Relaxed point defects in WZr2C3 (C2/m)

Each is one defect in a periodic cell, named by the atoms that it adds and removes. Nearby atoms may have rearranged, and its site needn't be the most stable one. Unless it was free, the lattice is the bulk crystal's, which may come from another functional.

One C vacancy (C35W12Zr24), relaxed in r2SCAN:
71
Lattice="3.7343 0 -10.5793 10.2547 -4.8479 -5.295 -20.5093 0 10.59" pbc="T T T"
Zr 10.272 -3.241 -13.249
C 8.386 -3.184 -11.841
W 6.484 -3.169 -10.556
C 4.683 -3.181 -9.312
C 1.905 -1.648 -9.32
Zr 8.405 -3.253 -7.973
Zr 2.817 -3.237 -7.955
Zr 0.018 -1.607 -7.954
C 6.506 -3.19 -6.552
C 3.718 -1.66 -6.551
C 1.004 0 -6.554
C 0.92 -3.185 -6.548
C -1.869 -1.664 -6.546
W -0.955 -3.189 -5.283
W 4.62 -3.205 -5.281
W -3.771 -1.679 -5.261
W 1.87 -1.636 -5.304
Zr -6.497 0 -5.282
Zr -0.914 0 -5.301
C -2.838 0 -4.058
C -8.35 -3.199 -4.025
C -2.78 -3.195 -4.018
C 2.824 -3.2 -4.03
C -5.572 -1.667 -4.017
C 0.024 -1.653 -4.038
C -8.443 0 -4.035
Zr 0.959 -3.244 -2.684
Zr -7.437 -1.611 -2.66
Zr -1.85 -1.594 -2.678
Zr -4.61 -3.192 -2.561
Zr -10.261 0 -2.606
Zr -4.659 0 -2.644
C -6.536 -3.188 -1.256
C -0.932 -3.181 -1.263
C -9.335 -1.663 -1.253
C -3.749 -1.658 -1.257
C 1.834 -1.657 -1.25
C -12.109 0 -1.204
C -6.479 0 -1.214
C -0.849 0 -1.191
W -0.071 -1.773 -0.091
W -8.385 -3.212 -0.009
W -2.834 -3.242 0.036
W -11.209 -1.659 0.012
W -5.635 -1.643 0.014
Zr -13.93 0 0.008
Zr -8.389 0 0.002
Zr -2.778 0 -0.005
C -10.305 0 1.233
C -4.704 0 1.234
C -10.231 -3.195 1.257
C -4.641 -3.196 1.269
C -13.035 -1.652 1.277
C -7.431 -1.648 1.265
Zr -6.521 -3.24 2.64
Zr -9.296 -1.603 2.611
Zr -14.865 -1.656 2.734
Zr -17.723 0 2.706
Zr -12.114 0 2.668
Zr -6.52 0 2.672
C -8.421 -3.19 4.045
C -11.187 -1.667 4.032
C -13.947 0 4.067
C -8.338 0 4.059
W -10.326 -3.075 5.204
W -13.089 -1.606 5.331
Zr -15.844 0 5.297
C -17.761 0 6.533
C -14.895 -1.652 6.564
Zr -16.776 -1.608 7.935
Zr -19.578 0 7.972
